Relaxed structures: amorphous SiO2/HfO2 with an oxide layer of 50% Ga and 50% Ho

Each slab has the added oxide between SiO2 below and HfO2 above. Learned potentials melted, quenched and relaxed it. DFT then relaxed only its middle, for up to 12 steps.

A slab (Ga4Hf24Ho4O108Si24), relaxed in r2SCAN:
164
Lattice="10.5 0 0 0 10.5 0 0 0 29" pbc="T T F"
O 8.869 8.301 5.389
O 10.175 5.834 5.51
O 0.759 0.532 5.646
O 6.502 7.397 5.636
O 6.655 10.052 5.639
O 0.396 3.266 5.692
O 6.299 2.237 5.775
O 8.28 4 5.79
O 0.887 8.255 5.951
Si 7.415 8.677 6.033
Si 10.03 7.358 6.077
Si 9.808 4.388 6.185
O 5.803 4.938 6.188
Si 6.811 3.659 6.382
Si 0.844 1.93 6.497
Si 6.358 0.833 6.62
Si 0.954 9.727 6.632
Si 6.037 6.415 6.831
O 2.39 1.992 7.06
O 4.859 0.7 7.336
O 2.43 9.941 7.3
O 7.738 0.859 7.519
O 4.779 7.23 7.473
O 9.678 7.114 7.64
O 10.222 1.77 7.697
O 7.6 8.695 7.676
O 10.159 9.803 7.654
Si 3.263 0.778 7.77
O 9.866 4.404 7.799
O 6.827 3.411 7.978
O 7.197 6.24 7.99
Si 9.21 0.554 8.166
Si 8.287 7.394 8.408
O 2.878 5.903 8.54
O 4.265 3.652 8.797
Si 3.914 7.117 8.816
Si 5.816 3.349 9.227
Si 0.052 4.541 9.248
O 1.524 3.805 9.32
O 3.204 1.008 9.351
Si 2.99 4.497 9.38
O 3.084 8.377 9.435
O 0.406 6.069 9.606
O 9.043 0.24 9.735
O 5.955 1.903 9.916
O 5.011 6.795 9.988
O 8.707 7.518 9.955
O 6.174 4.467 10.343
O 9.474 4.147 10.422
Si 10.167 7.109 10.596
O 0.764 8.252 10.756
O 3.547 4.885 10.89
Si 5.088 5.494 10.945
Si 2.315 8.627 10.852
Si 3.115 0.98 10.953
Si 8.778 0.098 11.332
O 2.216 10.183 11.339
Si 5.959 1.283 11.415
O 7.182 0.277 11.571
O 4.551 0.47 11.611
O 2.607 2.291 11.673
O 9.622 1.375 11.914
Si 9.364 4.761 11.953
O 9.915 6.288 11.977
O 3.136 7.982 12.089
O 9.168 9.294 12.152
O 5.989 2.439 12.511
O 5.5 5.87 12.454
O 7.938 4.694 12.666
O 10.382 3.749 12.797
Si 9.695 2.3 13.198
Ga 4.367 7.117 13.161
Ho 2.301 3.012 13.627
Hf 6.578 3.757 13.782
O 0.91 9.381 13.839
Ho 3.11 9.665 13.755
O 8.249 2.402 13.924
Ga 9.63 8.913 13.907
O 4.442 3.808 14.085
O 3.238 6.189 14.245
O 5.028 8.466 14.199
O 2.609 1.142 14.389
O 0.184 1.87 14.41
O 8.378 7.842 14.6
Si 4.029 5.057 15.053
Ga 0.983 0.253 15.193
O 5.527 5.617 15.567
Ho 6.612 7.712 15.574
O 9.671 10.109 15.633
O 6.882 3.435 15.841
O 9.884 4.203 15.924
O 2.45 9.637 15.902
Ho 8.941 2.319 15.99
O 2.859 4.349 15.958
O 0.405 1.192 17.194
O 7.77 6.123 17.344
Hf 6.34 4.589 17.416
O 7.483 8.863 17.426
O 7.996 0.948 17.484
O 4.64 8.237 17.466
Hf 9.678 5.041 17.596
O 0.918 6.223 17.589
Hf 9.477 9.969 17.643
O 4.593 0.317 17.677
Hf 2.937 9.511 17.746
O 4.402 5.315 17.841
Hf 2.376 4.688 17.881
O 0.877 9.181 17.985
O 8.297 3.613 18.168
Ga 5.958 9.59 18.228
O 2.874 2.836 18.54
O 0.551 3.735 18.503
O 5.886 2.956 18.64
Hf 0.979 1.843 18.964
Hf 4.399 1.704 19.094
Hf 7.726 1.958 19.115
Hf 4.445 6.927 19.107
Hf 7.773 7.269 19.128
Hf 0.765 7.489 19.157
O 2.75 8.13 19.243
O 9.396 8.487 19.154
O 2.594 0.495 19.449
O 9.634 0.86 19.491
O 6.268 5.741 19.526
O 6.22 0.539 19.591
O 2.646 5.695 19.627
O 9.572 5.996 19.559
O 6.058 8.29 19.578
O 0.886 1.737 21.209
O 4.389 1.732 21.209
O 7.894 1.736 21.213
O 0.89 6.988 21.221
O 4.392 6.983 21.218
O 7.897 6.985 21.217
O 0.893 4.46 21.417
O 4.389 4.456 21.407
O 7.894 4.459 21.412
O 0.894 9.707 21.409
O 4.395 9.705 21.403
O 7.898 9.708 21.407
Hf 2.644 0.322 21.689
Hf 6.146 0.323 21.692
Hf 9.645 0.327 21.695
Hf 2.642 5.574 21.705
Hf 6.142 5.573 21.698
Hf 9.644 5.577 21.706
Hf 0.891 2.985 22.799
Hf 4.39 2.985 22.794
Hf 7.892 2.987 22.799
Hf 0.894 8.241 22.804
Hf 4.395 8.239 22.799
Hf 7.896 8.239 22.8
O 2.64 1.692 23.16
O 6.141 1.692 23.165
O 9.642 1.694 23.17
O 2.643 4.133 23.232
O 6.138 4.134 23.222
O 9.641 4.136 23.232
O 2.644 6.946 23.175
O 6.147 6.943 23.17
O 9.643 6.947 23.179
O 2.647 9.388 23.223
O 6.145 9.385 23.221
O 9.645 9.39 23.227

A slab (Ga4Hf24Ho4O108Si24), relaxed in r2SCAN:
164
Lattice="10.5 0 0 0 10.5 0 0 0 29" pbc="T T F"
O 4.819 0.511 5.322
O 2.461 5.691 5.486
O 5.513 8.206 5.474
O 7.657 6.452 5.627
O 1.726 8.403 5.589
O 7.354 10.024 5.59
O 10.147 10.12 5.562
O 2.208 0.648 5.65
O 3.628 3.132 5.676
O 5.112 5.533 5.663
O 10.402 6.494 5.856
Si 5.764 9.775 5.918
Si 3.611 1.467 5.999
Si 3.704 4.766 6.089
Si 6.106 6.777 6.066
Si 1.471 6.856 6.124
Si 1.202 9.896 6.069
Si 8.765 9.824 6.407
Si 8.962 6.721 6.598
O 8.879 8.307 7.003
O 5.441 9.821 7.525
O 8.666 0.412 7.597
O 3.866 1.414 7.599
O 8.414 3.063 7.744
O 3.632 4.993 7.709
O 1.766 6.825 7.733
O 6.324 6.992 7.671
O 1.096 9.805 7.673
O 8.94 5.704 7.878
Si 5.03 0.634 8.416
Si 7.987 1.631 8.393
O 6.371 1.542 8.466
Si 3.048 6.274 8.554
Si 8.961 4.293 8.674
O 4.09 7.516 8.752
O 0.04 3.918 9.035
Si 5.654 7.294 9.093
Si 1.167 10.394 9.143
O 0.898 1.427 9.241
O 6.329 8.54 9.826
O 4.498 0.372 9.897
O 8.542 1.473 9.915
Si 0.81 2.905 10.046
O 8.059 4.465 10.005
O 2.435 5.941 10.005
O 5.849 5.961 10.029
O 2.402 3.223 10.288
O 1.492 9.43 10.294
Si 7.229 5.586 10.827
O 8.096 6.954 10.948
O 8.362 9.559 11.039
Si 7.272 8.374 11.177
Si 8.191 0.668 11.317
Si 5.04 1.028 11.3
O 4.744 2.634 11.296
O 0.115 2.879 11.439
O 6.583 0.847 11.539
Si 3.333 3.323 11.616
Si 2.476 6.09 11.612
O 3.477 4.872 12.095
O 2.973 7.567 12.084
Ga 1.673 8.932 12.102
O 6.837 5.072 12.313
O 1.058 5.766 12.344
O 4.113 0.34 12.42
O 6.334 8.258 12.45
O 9.029 1.045 12.585
O 0.038 8.434 12.741
O 2.632 2.489 12.882
O 1.603 0.031 13.014
Ho 0.489 3.721 13.313
Si 2.921 0.904 13.389
O 9.177 5.375 13.533
Ga 10.428 6.805 13.474
Si 7.563 5.154 13.771
Ho 5.009 7.437 13.947
Ho 9.816 10.195 14.11
O 7.182 3.8 14.59
O 6.899 6.259 14.766
O 3.349 0.755 14.901
O 10.21 2.561 14.886
O 2.986 8.095 14.855
O 8.479 8.577 14.926
O 1.671 4.475 15.072
O 8.016 0.759 15.231
O 0.441 6.908 15.233
O 4.329 5.746 15.341
O 5.373 8.984 15.381
Hf 8.393 2.632 15.755
Ga 3.601 9.636 15.768
Hf 2.389 6.383 15.871
Hf 7.146 9.688 16.044
O 0.279 10.386 15.985
Ho 8.994 6.922 16.316
O 9.288 4.581 16.358
Hf 5.877 4.921 16.433
Hf 0.587 3.705 16.567
O 5.912 0.401 17.097
O 6.654 2.952 17.065
O 9.566 2.167 17.433
O 2.847 10.045 17.389
O 1.429 5.3 17.506
O 7.203 5.975 17.451
O 1.679 2.271 17.642
O 2.967 7.3 17.561
O 8.244 8.916 17.566
Hf 0.653 0.425 17.734
Si 6.063 1.691 18.014
O 4.673 4.916 17.97
O 9.715 6.817 18.602
O 0.631 9.04 18.59
O 4.67 2.144 18.656
Hf 2.708 8.866 18.994
O 7.127 1.315 19.189
Ga 0.638 5.62 19.167
Hf 3.587 6.035 19.181
O 9.643 0.444 19.323
Hf 2.88 2.3 19.253
Hf 8.82 2.389 19.348
O 9.823 4.283 19.311
Hf 8.098 5.686 19.256
Hf 9.178 8.874 19.28
O 4.35 7.73 19.572
O 2.117 0.488 19.717
O 7.33 3.906 19.797
O 2.176 4.148 19.774
O 1.764 7.058 19.795
O 7.57 7.524 19.865
O 3.256 2.22 21.398
O 8.509 2.221 21.416
O 3.252 5.719 21.398
O 8.504 5.724 21.416
O 3.258 9.233 21.399
O 8.513 9.23 21.416
O 0.727 2.221 21.603
O 5.983 2.223 21.608
O 0.724 5.72 21.599
O 5.978 5.725 21.602
O 0.729 9.222 21.604
O 5.984 9.226 21.608
Hf 1.844 0.473 21.885
Hf 7.098 0.474 21.902
Hf 1.84 3.971 21.882
Hf 7.094 3.973 21.898
Hf 1.839 7.471 21.881
Hf 7.093 7.474 21.899
Hf 4.503 2.222 22.989
Hf 9.761 2.218 22.999
Hf 4.502 5.722 22.986
Hf 9.758 5.719 22.998
Hf 4.506 9.226 22.987
Hf 9.763 9.221 22.999
O 3.21 7.475 23.35
O 0.41 0.47 23.419
O 3.213 0.477 23.36
O 5.653 0.473 23.421
O 8.467 0.473 23.378
O 0.406 3.97 23.417
O 3.209 3.974 23.355
O 5.649 3.975 23.416
O 8.463 3.972 23.372
O 0.406 7.467 23.414
O 5.648 7.473 23.418
O 8.463 7.473 23.372

A slab (Ga4Hf24Ho4O108Si24), relaxed in r2SCAN:
164
Lattice="10.5 0 0 0 10.5 0 0 0 28" pbc="T T F"
O 3.666 2.724 5.134
O 3.032 5.545 5.058
O 1.016 7.548 5.092
O 10.329 9.98 5.283
O 8.821 7.913 5.359
O 4.324 0.111 5.519
O 6.169 8.656 5.483
O 1.853 0.997 5.666
O 6.963 6.157 5.723
Si 2.386 6.914 5.74
O 3.54 8.05 5.72
O 9.912 2.078 5.779
Si 3.625 4.202 5.824
Si 10.304 8.427 5.761
Si 3.38 1.358 5.986
Si 7.364 7.682 6.026
Si 0.332 0.782 6.101
Si 4.714 9.126 6.064
O 7.902 3.769 6.211
O 5.187 4.408 6.191
O 10.488 4.592 6.503
Si 9.413 3.357 6.646
Si 6.7 4.818 6.569
O 2.556 3.998 7.047
O 1.871 6.428 7.223
O 10.494 8.426 7.391
Si 1.29 4.928 7.459
O 3.558 1.579 7.593
O 7.48 7.823 7.626
O 0.295 0.471 7.705
O 4.841 9.188 7.665
O 9.469 2.91 8.207
O 6.757 5.049 8.18
Si 10.331 9.633 8.48
O 4.723 3.605 8.807
O 8.798 9.733 8.935
Si 4.165 2.071 8.974
O 0.937 4.459 8.967
Si 7.778 8.465 9.075
Si 5.501 4.969 9.225
Si 4.978 9.616 9.24
O 4.506 6.193 9.313
O 5.056 0.785 9.44
Si 10.059 3.728 9.483
O 6.429 9.036 9.73
O 0.876 9.487 9.724
O 8.555 7.352 9.939
O 2.957 2.284 10.094
O 3.8 8.952 10.081
O 9.262 4.906 10.239
O 10.263 2.542 10.56
O 0.708 6.74 10.606
Ho 2.964 7.062 10.59
Si 9.646 6.44 10.718
O 6.055 4.596 10.771
Si 0.792 9.584 11.328
O 3.472 4.715 11.417
Si 3.002 3.109 11.455
O 9.867 9.098 11.775
O 1.013 0.602 11.891
Si 5.006 4.276 11.926
Si 0.369 2.097 11.952
O 1.978 8.756 12.087
O 4.416 2.734 12.282
O 1.668 3.022 12.309
O 9.095 6.571 12.303
O 7.506 2.695 12.742
O 7.137 8.819 12.76
O 3.699 7.261 12.866
Ga 8.884 8.843 13.21
O 9.983 2.078 13.282
O 5.479 4.902 13.348
O 4.533 9.569 13.323
Si 3.026 8.748 13.359
Ga 7.11 4.091 13.771
Si 6.07 9.29 13.818
Si 9.306 6.196 13.854
O 0.189 5.4 14.064
Hf 8.105 1.525 14.221
O 2.418 10.14 14.172
O 9.192 10.29 14.296
O 6.364 0.278 14.456
O 8.022 5.449 14.454
O 9.467 7.665 14.65
Ho 0.633 0.772 14.684
Ho 4.109 0.896 14.707
Ho 4.487 6.376 14.672
O 2.584 7.799 14.886
Ga 1.436 6.228 14.976
O 5.935 8.161 15.006
O 2.301 2.13 15.23
O 6.696 2.868 15.18
O 2.778 5.074 15.318
O 9.355 1.989 15.797
Hf 2.769 3.454 16.608
O 0.882 7.032 16.604
O 4.188 9.935 16.609
O 4.46 2.093 16.706
O 4.725 4.665 16.702
O 0.838 9.776 16.682
O 7.853 7.12 16.804
O 4.39 7.315 16.832
O 7.957 9.64 16.82
O 0.793 4.09 16.931
Hf 9.561 8.232 16.862
Hf 6.168 3.281 17.048
Hf 2.614 8.397 17.003
O 8.028 4.199 17.051
Hf 6.239 8.347 17.072
Ga 9.638 3.209 17.173
O 2.429 1.664 18.089
Hf 4.334 0.635 18.19
O 6.412 1.625 18.193
O 9.7 1.63 18.318
Hf 0.9 5.649 18.315
Hf 0.886 0.448 18.374
Hf 8.009 0.4 18.355
Hf 7.942 5.744 18.352
Hf 4.405 5.858 18.352
O 9.715 6.894 18.415
O 2.566 6.966 18.474
O 6.168 6.931 18.577
O 2.76 4.431 18.657
O 2.656 9.662 18.724
O 6.09 9.671 18.704
O 6.136 4.418 18.83
O 9.674 9.55 18.762
O 9.696 4.404 18.858
O 0.913 0.284 20.432
O 4.42 0.285 20.427
O 7.923 0.28 20.436
O 0.909 5.531 20.433
O 4.419 5.53 20.429
O 7.915 5.53 20.432
O 0.913 3.006 20.621
O 4.416 3.009 20.622
O 7.914 3.002 20.622
O 0.918 8.259 20.624
O 4.422 8.261 20.612
O 7.924 8.255 20.624
Hf 2.664 4.127 20.914
Hf 6.168 4.127 20.916
Hf 9.663 4.125 20.914
Hf 2.671 9.378 20.91
Hf 6.174 9.378 20.911
Hf 9.67 9.379 20.922
Hf 0.916 1.542 22.013
Hf 4.418 1.543 22.011
Hf 7.916 1.542 22.017
Hf 0.914 6.792 22.013
Hf 4.417 6.795 22.006
Hf 7.917 6.79 22.014
O 2.672 0.254 22.378
O 6.168 0.255 22.38
O 9.671 0.253 22.393
O 2.665 2.695 22.441
O 6.165 2.696 22.446
O 9.664 2.694 22.442
O 2.665 5.506 22.378
O 6.168 5.505 22.385
O 9.665 5.502 22.385
O 2.671 7.945 22.435
O 6.165 7.946 22.436
O 9.668 7.943 22.449

A slab (Ga4Hf24Ho4O108Si24), relaxed in r2SCAN:
164
Lattice="10.5 0 0 0 10.5 0 0 0 29" pbc="T T F"
O 9.397 2.346 5.28
O 0.727 4.237 5.314
O 8.346 4.826 5.287
Si 9.644 3.925 5.682
O 1.41 1.772 5.75
O 10.32 10.194 5.771
O 6.551 6.678 5.894
O 3.377 3.662 5.958
Si 10.37 1.303 6.066
Si 1.814 3.294 6.16
O 2.364 9.515 6.275
Si 7.235 5.285 6.404
O 6.019 4.172 6.549
O 4.699 8.564 6.499
Si 0.819 9.331 6.726
O 4.219 6.012 6.819
Si 4.443 4.417 6.941
Si 5.361 7.169 6.886
O 0.429 7.787 7.054
O 9.6 4.135 7.269
Si 3.451 9.07 7.403
O 9.992 1.498 7.648
O 1.483 3.366 7.758
O 7.773 5.666 7.913
O 2.749 7.837 8.241
O 0.869 9.965 8.226
Si 0.24 4.218 8.388
Si 1.226 7.245 8.403
O 5.928 7.349 8.414
O 4.053 10.207 8.406
O 4.112 3.984 8.466
O 0.948 5.666 8.499
Si 10.428 0.563 8.901
Si 6.871 6.177 9.156
O 9.011 10.475 9.464
Si 4.723 0.44 9.727
O 6.248 10.357 9.735
O 10.237 3.675 9.819
O 6.22 4.775 9.77
O 0.692 7.797 9.816
O 4.829 2.097 9.915
Si 4.858 3.803 9.882
O 0.748 1.275 10.078
O 7.773 6.902 10.284
Si 7.708 0.036 10.423
Si 0.595 2.706 10.815
O 4.043 4.793 10.919
O 7.622 1.566 11.011
O 2.038 3.356 11.031
O 3.865 10.306 10.991
Si 0.886 7.401 11.363
O 7.91 9.307 11.491
O 1.594 5.941 11.553
Si 2.638 4.689 11.733
Si 8.217 7.686 11.656
O 9.85 7.521 11.921
O 2.013 8.449 11.966
Si 3.065 9.659 12.227
Si 7.134 2.412 12.309
O 10.463 2.528 12.26
O 5.755 3.218 12.284
O 8.123 3.638 12.865
O 7.346 7.072 12.871
O 2.177 0.308 12.969
O 3.01 4.454 13.272
Ho 6.345 5.081 13.392
O 4.173 9.137 13.371
O 7.653 1.371 13.486
O 10.039 0.134 13.555
O 4.865 1.178 13.9
Hf 9.43 2.362 13.867
Si 1.064 0.151 14.14
Si 5.192 10.176 14.235
O 6.712 9.525 14.283
Ga 8.375 10.336 14.441
Ho 3.646 2.888 14.501
O 0.045 6.604 14.478
O 1.179 1.667 14.835
O 7.917 5.467 14.809
O 1.436 9.286 15.014
O 10.002 3.959 15.112
Si 9.502 5.556 15.133
O 5.282 4.074 15.243
O 5.265 6.733 15.31
Ho 7.248 7.601 15.482
O 8.928 1.167 15.667
Ga 0.16 8.007 15.734
Ho 3.484 8.045 15.708
O 4.681 9.873 15.748
O 9.071 9.032 15.762
Ga 0.724 2.948 16.179
O 2.278 3.869 16.227
O 9.307 6.317 16.577
Hf 5.372 5.176 16.889
O 1.115 7.268 17.209
O 6.603 8.848 17.236
O 3.686 6.473 17.37
Hf 9.152 0.182 17.476
O 0.07 1.831 17.471
O 6.96 6.396 17.524
O 3.471 9.06 17.643
O 7.115 0.893 17.687
O 3.506 1.104 17.656
O 0.484 9.771 17.725
Hf 5.317 10.332 17.734
O 6.915 3.886 17.8
O 0.084 4.453 17.807
Hf 2.094 5.177 17.865
O 4.12 4.107 18.112
Hf 8.58 5.163 18.109
Ga 2.141 10.374 18.302
O 8.862 8.936 18.755
Hf 7.025 7.89 19.007
Hf 0.299 8.072 19.018
Hf 7.253 2.352 19.081
Hf 3.543 2.498 19.119
Hf 0.126 2.82 19.218
Hf 3.69 7.734 19.175
O 1.936 3.776 19.337
O 9.001 1.199 19.441
O 5.36 9.165 19.392
O 5.375 1.536 19.508
O 8.815 3.7 19.502
O 1.926 6.469 19.533
O 8.862 6.517 19.522
O 1.808 1.277 19.577
O 5.372 6.579 19.607
O 1.964 9.011 19.634
O 0.132 2.42 21.225
O 3.638 2.416 21.223
O 7.138 2.418 21.224
O 0.131 7.672 21.237
O 3.638 7.668 21.235
O 7.139 7.67 21.236
O 0.141 5.145 21.431
O 3.64 5.143 21.427
O 7.142 5.143 21.428
O 0.139 10.392 21.424
O 3.64 10.389 21.421
O 7.141 10.39 21.424
Hf 1.89 1.006 21.706
Hf 5.391 1.005 21.706
Hf 8.889 1.008 21.709
Hf 1.89 6.258 21.72
Hf 5.392 6.257 21.72
Hf 8.89 6.261 21.724
Hf 0.14 3.669 22.812
Hf 3.64 3.667 22.809
Hf 7.141 3.667 22.811
Hf 0.139 8.925 22.819
Hf 3.64 8.923 22.815
Hf 7.14 8.923 22.818
O 1.889 2.375 23.177
O 5.39 2.374 23.178
O 8.888 2.375 23.184
O 1.894 4.815 23.243
O 5.39 4.814 23.242
O 8.892 4.816 23.244
O 1.887 7.629 23.19
O 5.389 7.628 23.192
O 8.887 7.629 23.198
O 1.891 10.07 23.237
O 5.389 10.07 23.238
O 8.89 10.072 23.24

A slab (Ga4Hf24Ho4O108Si24), relaxed in r2SCAN:
164
Lattice="10.5 0 0 0 10.5 0 0 0 29" pbc="T T F"
O 9.19 0.723 5.295
O 6.332 1.3 5.274
O 3.861 0.31 5.438
O 1.359 10.039 5.521
O 3.289 8.157 5.701
O 3.444 5.372 5.854
Si 7.74 1.018 6.049
Si 4.929 1.329 6.128
Si 2.856 9.693 6.084
Si 10.483 0.13 6.166
O 4.402 2.863 6.208
Si 3.821 6.833 6.48
O 5.456 6.79 6.497
Si 3.469 4.04 6.803
O 7.414 4.981 6.767
O 7.447 10.14 6.83
O 1.947 3.514 6.853
O 8.003 7.577 6.863
O 0.426 1.409 7.036
O 7.867 2.301 7.035
O 9.841 3.925 7.001
O 9.927 9.384 7.039
Si 6.879 6.454 7.192
Si 0.567 2.962 7.428
Si 8.284 3.799 7.463
Si 8.409 9.022 7.468
O 5.157 0.792 7.662
O 3.045 9.826 7.714
O 3.082 6.84 7.959
O 3.98 4.497 8.309
O 5.314 8.679 8.482
Si 4.472 10.071 8.487
O 6.716 6.516 8.811
O 0.556 2.949 9.046
O 8.104 3.951 9.055
Si 3.346 5.731 9.142
O 8.279 9.181 9.06
Si 5.684 7.51 9.54
O 2.105 5.026 9.896
O 4.203 0.036 9.995
O 2.83 2.333 10.075
O 4.398 6.634 10.124
Si 1.641 3.433 10.157
Si 7.723 3.855 10.604
Si 7.914 9.083 10.648
O 6.238 3.235 10.671
O 6.474 8.155 10.812
Si 3.399 1.082 10.981
O 7.676 5.334 11.249
O 8.819 2.96 11.369
O 7.889 10.451 11.416
O 0.941 3.395 11.588
O 8.886 8.141 11.63
O 2.342 0.278 11.847
O 4.18 4.516 11.836
Si 5.162 3.257 11.886
O 4.484 1.794 11.968
Ga 7.906 6.75 12.226
Si 10.097 2.953 12.371
Ho 4.669 6.376 12.718
O 10.194 1.532 13.086
O 6.033 3.485 13.244
Ho 9.037 10.307 13.229
O 9.877 4.194 13.412
O 3.704 8.225 13.433
O 6.693 6.838 13.553
Ho 2.273 9.927 13.772
O 6.981 1.11 14.138
O 0.26 8.893 14.101
Si 6.591 2.657 14.495
O 4.189 0.333 14.796
O 3.987 5.946 14.798
O 7.682 9.347 14.817
Ga 5.915 10.223 14.841
Si 9.265 4.353 14.881
O 2.838 3.459 15.033
O 7.881 3.49 14.998
O 9.065 5.997 15.086
O 1.472 5.813 15.229
Ga 3.872 7.778 15.251
O 1.733 0.962 15.433
Si 2.847 4.986 15.516
Hf 7.239 6.888 15.638
Hf 0.423 7.489 15.572
Ga 3.637 1.916 15.662
O 5.484 2.586 15.686
O 5.52 8.507 15.75
O 2.296 8.512 15.845
O 9.514 0.449 15.899
O 10.098 3.742 16.097
O 6.318 5.378 16.17
Si 8.474 9.692 16.245
O 9.19 8.266 16.427
Si 0.547 0.752 16.459
O 3.202 4.924 17.146
O 7.295 10.099 17.291
O 0.748 10.032 17.511
O 3.638 2.249 17.596
Ho 5.957 3.688 17.58
O 0.896 7.289 17.616
O 0.532 1.947 17.653
O 7.598 2.177 17.718
O 7.09 7.428 17.659
O 3.994 10.077 17.72
O 4.014 7.526 17.757
Hf 9.25 3.318 17.871
Hf 2.35 8.824 18.028
Hf 5.655 8.847 18.016
Hf 2.081 3.586 18.255
O 8.003 4.767 18.269
O 0.259 4.513 18.562
O 5.591 5.13 19.184
Hf 7.504 0.901 19.276
Hf 4.017 0.986 19.259
Hf 3.99 6.227 19.311
Hf 0.582 6.322 19.32
Hf 7.371 6.333 19.289
Hf 0.395 0.692 19.418
O 9.178 10.27 19.404
O 5.812 10.275 19.453
O 2.413 5.019 19.608
O 2.233 10.257 19.552
O 5.672 2.284 19.677
O 9.341 2.312 19.735
O 9.25 7.089 19.738
O 2.252 2.303 19.786
O 2.245 7.601 19.768
O 5.685 7.633 19.788
O 0.496 1.145 21.424
O 3.992 1.146 21.426
O 7.495 1.146 21.426
O 0.496 6.396 21.429
O 3.993 6.396 21.43
O 7.492 6.397 21.43
O 0.493 3.667 21.617
O 3.994 3.668 21.622
O 7.494 3.668 21.62
O 0.493 8.917 21.62
O 3.997 8.92 21.619
O 7.493 8.918 21.623
Hf 2.243 2.55 21.91
Hf 9.244 2.55 21.91
Hf 5.743 2.551 21.91
Hf 2.245 7.8 21.913
Hf 5.742 7.799 21.916
Hf 9.244 7.8 21.914
Hf 0.494 5.133 23.008
Hf 3.993 5.134 23.011
Hf 7.494 5.134 23.009
Hf 0.494 10.385 23.006
Hf 3.995 10.385 23.008
Hf 7.494 10.383 23.009
O 2.242 1.174 23.383
O 5.745 1.168 23.377
O 9.243 1.17 23.379
O 2.241 3.982 23.437
O 5.745 3.979 23.439
O 9.244 3.98 23.437
O 2.244 6.424 23.385
O 5.741 6.419 23.385
O 9.244 6.421 23.383
O 2.245 9.234 23.436
O 5.743 9.228 23.444
O 9.245 9.23 23.441

A slab (Ga4Hf24Ho4O108Si24), relaxed in r2SCAN:
164
Lattice="10.5 0 0 0 10.5 0 0 0 29" pbc="T T F"
O 3.067 4.83 5.318
O 5.625 4.54 5.438
O 4.667 7.1 5.387
O 2.52 8.545 5.514
O 5.421 1.825 5.699
O 1.335 2.779 5.728
Si 4.436 5.567 5.832
O 0.04 7.7 5.848
O 4.965 9.688 5.831
O 0.708 10.421 5.771
O 9.241 5.176 5.959
Si 4.02 8.399 6.123
O 3.071 0.876 6.22
O 7.597 3.036 6.197
Si 1.106 8.886 6.231
Si 1.522 1.25 6.334
Si 5.995 3.208 6.303
Si 2.011 4.146 6.36
Si 4.64 0.647 6.465
Si 10.241 6.297 6.626
O 1.077 5.396 6.814
Si 8.636 4.002 6.928
O 4.352 5.691 7.453
O 9.753 3.099 7.669
O 2.792 3.655 7.714
O 5.402 3.393 7.827
O 3.855 8.33 7.753
O 1.115 1.322 7.879
O 1.316 8.785 7.858
O 5.012 0.699 8.049
O 9.558 6.74 8.046
O 7.817 4.798 8.084
Si 4.153 4.334 8.312
Si 10.461 2.067 8.687
Si 2.661 8.774 8.775
Si 8.626 5.834 9.014
O 9.389 1.068 9.408
Si 4.468 0.445 9.547
O 3.014 10.154 9.485
O 2.494 7.472 9.75
O 3.888 4.965 9.795
O 0.66 2.891 9.919
O 9.649 5.03 9.941
O 7.803 6.816 9.992
O 4.223 1.841 10.254
Si 3.61 6.464 10.391
O 4.972 7.335 10.435
O 8.634 9.279 10.435
O 5.386 9.956 10.495
Si 9.236 0.233 10.793
Si 10.473 4.033 10.874
Si 8.159 7.904 11.134
O 0.225 10.374 11.346
Si 5.373 8.591 11.39
O 1.078 4.804 11.719
O 9.427 3.35 11.86
O 3.104 6.303 11.928
O 8.448 0.995 11.996
O 6.847 8.274 11.971
Ho 3.236 1.756 12.087
O 9.208 7.302 12.239
O 2.536 10.265 12.475
O 4.009 3.842 12.735
O 4.485 8.635 12.731
Si 1.009 9.981 12.68
Si 8.566 2.425 12.841
O 7.132 3.121 12.998
Ga 3.014 7.727 13.129
Hf 2.322 4.748 13.241
O 0.905 8.356 13.164
O 1.679 2.699 13.317
O 4.81 1.514 13.635
Ga 5.528 3.356 13.638
Si 9.987 7.49 13.631
O 0.393 0.177 13.995
O 9.302 2.346 14.288
O 2.728 6.472 14.402
O 0.009 6.246 14.479
Ga 0.559 1.986 14.554
O 9.14 8.45 14.701
O 6.401 10.075 14.734
Si 5.077 0.474 14.832
O 3.787 10.006 15.069
O 5.183 4.115 15.281
O 2.092 4.197 15.361
Hf 7.566 9.123 15.944
Ho 0.302 9.613 15.893
O 5.142 1.46 16.147
Hf 3.656 3.298 16.123
O 1.333 1.372 16.187
Ho 1.368 6.195 16.164
O 2.092 8.376 16.204
Si 3.59 8.968 16.292
O 4.697 7.828 16.384
O 8.851 10.484 16.529
O 7.404 7.534 17.316
O 10.241 7.623 17.39
O 3.706 4.747 17.546
Ho 5.431 6.205 17.577
O 0.012 5.01 17.666
O 3.649 9.936 17.677
O 6.633 9.93 17.653
O 7.232 4.94 17.759
O 3.515 2.151 17.879
Hf 8.875 6.194 18.046
O 0.391 10.088 18.009
Ga 8.868 0.892 18.159
Hf 5.414 1.033 18.171
Hf 1.652 1.155 18.226
O 7.342 1.963 18.337
O 10.233 2.103 18.488
O 5.282 7.717 19.199
O 1.929 7.76 19.234
Hf 6.971 3.73 19.346
Hf 0.293 3.904 19.333
Hf 0.126 8.603 19.252
Hf 7.035 8.789 19.281
Hf 3.574 3.741 19.362
Hf 3.545 8.835 19.436
O 5.286 2.546 19.542
O 1.865 2.603 19.608
O 8.795 7.529 19.574
O 8.739 10.181 19.624
O 5.371 5.025 19.735
O 8.88 4.767 19.756
O 1.931 5.037 19.834
O 5.372 10.251 19.818
O 2.103 10.362 19.839
O 0.135 3.848 21.447
O 3.632 3.846 21.448
O 7.132 3.847 21.446
O 0.134 9.098 21.445
O 3.632 9.096 21.446
O 7.134 9.097 21.444
O 0.135 1.125 21.64
O 3.634 1.124 21.641
O 7.133 1.124 21.639
O 0.135 6.374 21.64
O 3.634 6.373 21.643
O 7.135 6.373 21.639
Hf 1.883 0.011 21.93
Hf 5.383 0.011 21.929
Hf 8.884 0.011 21.928
Hf 1.883 5.26 21.932
Hf 5.384 5.26 21.931
Hf 8.884 5.26 21.931
Hf 0.135 2.596 23.029
Hf 3.634 2.595 23.031
Hf 7.134 2.596 23.03
Hf 0.134 7.847 23.03
Hf 3.635 7.846 23.031
Hf 7.135 7.846 23.027
O 1.881 3.891 23.407
O 5.383 3.892 23.406
O 8.884 3.889 23.403
O 1.882 9.141 23.404
O 5.385 9.142 23.403
O 8.882 9.14 23.401
O 1.885 1.449 23.454
O 8.883 1.449 23.453
O 5.384 1.45 23.454
O 1.884 6.7 23.456
O 5.385 6.701 23.453
O 8.884 6.699 23.455
